Relaxed surfaces of CoGeZn (P4/nmm)

Miller indices refer to the conventional cell with roughly a = 3.7 Å, c = 5.7 Å. A slab's termination, or an adsorbate's site, needn't be the most stable one. Unless it was free, the lattice is the bulk crystal's, which may come from another functional.

A (001) slab (4 Co, 4 Ge and 4 Zn atoms), relaxed in r2SCAN:
12
Lattice="3.8054 0 0 0 3.8054 0 0 0 23.0981" pbc="T T F"
Zn 2.854 2.854 7.129
Ge 0.951 0.951 7.191
Co 2.854 0.951 8.729
Co 0.951 2.854 8.729
Ge 2.854 2.854 10.199
Zn 0.951 0.951 10.404
Zn 2.854 2.854 12.694
Ge 0.951 0.951 12.899
Co 2.854 0.951 14.369
Co 0.951 2.854 14.369
Ge 2.854 2.854 15.907
Zn 0.951 0.951 15.969

A (001) slab with C added as an adsorbate (1 C, 16 Co, 16 Ge and 16 Zn atoms), relaxed in r2SCAN with the first 24 atoms held:
49
Lattice="7.6108 0 0 0 7.6108 0 0 0 23.0981" pbc="T T F"
Ge 0.951 0.951 5.941
Ge 4.757 0.951 5.941
Zn 2.854 2.854 5.879
Zn 6.659 2.854 5.879
Ge 0.951 4.757 5.941
Ge 4.757 4.757 5.941
Zn 2.854 6.659 5.879
Zn 6.659 6.659 5.879
Co 2.854 0.951 7.479
Co 6.659 0.951 7.479
Co 0.951 2.854 7.479
Co 4.757 2.854 7.479
Co 2.854 4.757 7.479
Co 6.659 4.757 7.479
Co 0.951 6.659 7.479
Co 4.757 6.659 7.479
Ge 2.854 2.854 8.949
Ge 6.659 2.854 8.949
Ge 2.854 6.659 8.949
Ge 6.659 6.659 8.949
Zn 0.951 0.951 9.154
Zn 4.757 0.951 9.154
Zn 0.951 4.757 9.154
Zn 4.757 4.757 9.154
Zn 2.854 2.836 11.447
Zn 6.659 2.846 11.437
Zn 2.854 6.677 11.447
Zn 6.659 6.668 11.437
Ge 0.965 0.951 11.668
Ge 4.743 0.951 11.668
Ge 0.954 4.757 11.655
Ge 4.754 4.757 11.655
Co 6.659 0.951 13.099
Co 0.957 2.854 13.12
Co 4.751 2.854 13.12
Co 2.854 4.757 13.089
Co 6.659 4.757 13.112
Co 0.957 6.66 13.12
Co 4.751 6.66 13.12
Co 2.854 0.951 13.205
Ge 6.659 2.83 14.587
Ge 2.854 2.878 14.634
Ge 2.854 6.636 14.634
Ge 6.659 6.684 14.587
Zn 0.962 4.757 14.693
Zn 4.746 4.757 14.693
Zn 1.015 0.951 14.87
Zn 4.693 0.951 14.87
C 6.659 0.951 15.404

A (001) slab with C added as an adsorbate (1 C, 16 Co, 16 Ge and 16 Zn atoms), relaxed in r2SCAN with the first 24 atoms held:
49
Lattice="7.6108 0 0 0 7.6108 0 0 0 23.0981" pbc="T T F"
Ge 0.951 0.951 5.941
Ge 4.757 0.951 5.941
Zn 2.854 2.854 5.879
Zn 6.659 2.854 5.879
Ge 0.951 4.757 5.941
Ge 4.757 4.757 5.941
Zn 2.854 6.659 5.879
Zn 6.659 6.659 5.879
Co 2.854 0.951 7.479
Co 6.659 0.951 7.479
Co 0.951 2.854 7.479
Co 4.757 2.854 7.479
Co 2.854 4.757 7.479
Co 6.659 4.757 7.479
Co 0.951 6.659 7.479
Co 4.757 6.659 7.479
Ge 2.854 2.854 8.949
Ge 6.659 2.854 8.949
Ge 2.854 6.659 8.949
Ge 6.659 6.659 8.949
Zn 0.951 0.951 9.154
Zn 4.757 0.951 9.154
Zn 0.951 4.757 9.154
Zn 4.757 4.757 9.154
Zn 6.629 6.629 11.431
Zn 2.833 2.833 11.457
Zn 6.67 2.867 11.474
Zn 2.867 6.67 11.474
Ge 4.745 0.96 11.638
Ge 0.96 4.745 11.638
Ge 0.933 0.933 11.658
Ge 4.75 4.75 11.683
Co 6.642 0.93 13.055
Co 4.72 2.854 13.13
Co 2.854 4.72 13.13
Co 6.69 4.741 13.143
Co 0.93 6.642 13.055
Co 4.741 6.69 13.143
Co 2.788 0.993 13.223
Co 0.993 2.788 13.223
C 1.79 1.79 14.629
Ge 6.661 2.801 14.606
Ge 2.801 6.661 14.606
Ge 6.652 6.652 14.581
Zn 4.779 0.971 14.699
Zn 0.971 4.779 14.699
Zn 4.819 4.819 14.706
Ge 3.104 3.104 15.057
Zn 0.584 0.584 15.543

A (001) slab with CH3 added as an adsorbate (1 C, 16 Co, 16 Ge, 3 H and 16 Zn atoms), relaxed in r2SCAN with the first 24 atoms held:
52
Lattice="7.6108 0 0 0 7.6108 0 0 0 23.0981" pbc="T T F"
Ge 0.951 0.951 5.941
Ge 4.757 0.951 5.941
Zn 2.854 2.854 5.879
Zn 6.659 2.854 5.879
Ge 0.951 4.757 5.941
Ge 4.757 4.757 5.941
Zn 2.854 6.659 5.879
Zn 6.659 6.659 5.879
Co 2.854 0.951 7.479
Co 6.659 0.951 7.479
Co 0.951 2.854 7.479
Co 4.757 2.854 7.479
Co 2.854 4.757 7.479
Co 6.659 4.757 7.479
Co 0.951 6.659 7.479
Co 4.757 6.659 7.479
Ge 2.854 2.854 8.949
Ge 6.659 2.854 8.949
Ge 2.854 6.659 8.949
Ge 6.659 6.659 8.949
Zn 0.951 0.951 9.154
Zn 4.757 0.951 9.154
Zn 0.951 4.757 9.154
Zn 4.757 4.757 9.154
Zn 6.662 6.656 11.434
Zn 2.857 2.851 11.471
Zn 6.663 2.852 11.452
Zn 2.856 6.655 11.452
Ge 0.969 0.964 11.644
Ge 4.745 0.964 11.643
Ge 0.969 4.738 11.647
Ge 4.744 4.738 11.645
Co 6.662 0.959 13.075
Co 6.662 4.743 13.078
Co 0.965 6.657 13.077
Co 4.749 6.657 13.076
Co 2.858 0.943 13.184
Co 4.765 2.85 13.187
Co 0.952 2.85 13.191
Co 2.858 4.755 13.193
Ge 6.662 6.657 14.559
Zn 0.906 0.903 14.681
Zn 4.807 0.902 14.681
Ge 2.859 2.847 14.657
Ge 6.662 2.85 14.73
Zn 0.908 4.801 14.68
Zn 4.805 4.802 14.68
Ge 2.857 6.657 14.729
C 2.869 2.826 16.663
H 2.73 1.806 17.023
H 3.822 3.2 17.039
H 2.067 3.449 17.057

A (001) slab with CH3 added as an adsorbate (1 C, 16 Co, 16 Ge, 3 H and 16 Zn atoms), relaxed in r2SCAN with the first 24 atoms held:
52
Lattice="7.6108 0 0 0 7.6108 0 0 0 23.0981" pbc="T T F"
Ge 0.951 0.951 5.941
Ge 4.757 0.951 5.941
Zn 2.854 2.854 5.879
Zn 6.659 2.854 5.879
Ge 0.951 4.757 5.941
Ge 4.757 4.757 5.941
Zn 2.854 6.659 5.879
Zn 6.659 6.659 5.879
Co 2.854 0.951 7.479
Co 6.659 0.951 7.479
Co 0.951 2.854 7.479
Co 4.757 2.854 7.479
Co 2.854 4.757 7.479
Co 6.659 4.757 7.479
Co 0.951 6.659 7.479
Co 4.757 6.659 7.479
Ge 2.854 2.854 8.949
Ge 6.659 2.854 8.949
Ge 2.854 6.659 8.949
Ge 6.659 6.659 8.949
Zn 0.951 0.951 9.154
Zn 4.757 0.951 9.154
Zn 0.951 4.757 9.154
Zn 4.757 4.757 9.154
Zn 2.829 2.835 11.438
Zn 6.673 2.834 11.439
Zn 2.829 6.679 11.438
Zn 6.673 6.679 11.439
Ge 4.751 4.757 11.634
Ge 0.946 0.951 11.67
Ge 4.751 0.951 11.667
Ge 0.945 4.757 11.667
Co 4.75 2.865 13.085
Co 2.859 4.757 13.085
Co 6.642 4.757 13.085
Co 4.75 6.649 13.085
Co 2.824 0.951 13.16
Co 6.679 0.951 13.163
Co 0.945 2.829 13.161
Co 0.945 6.684 13.161
Ge 2.862 2.869 14.598
Ge 6.637 2.87 14.6
Ge 2.862 6.645 14.598
Ge 6.637 6.644 14.6
Zn 4.75 0.951 14.688
Zn 0.945 4.757 14.688
Zn 4.749 4.757 14.724
Zn 0.944 0.951 15.091
C 1.012 0.951 17.073
H 2.045 0.951 17.419
H 0.517 0.068 17.477
H 0.517 1.835 17.477
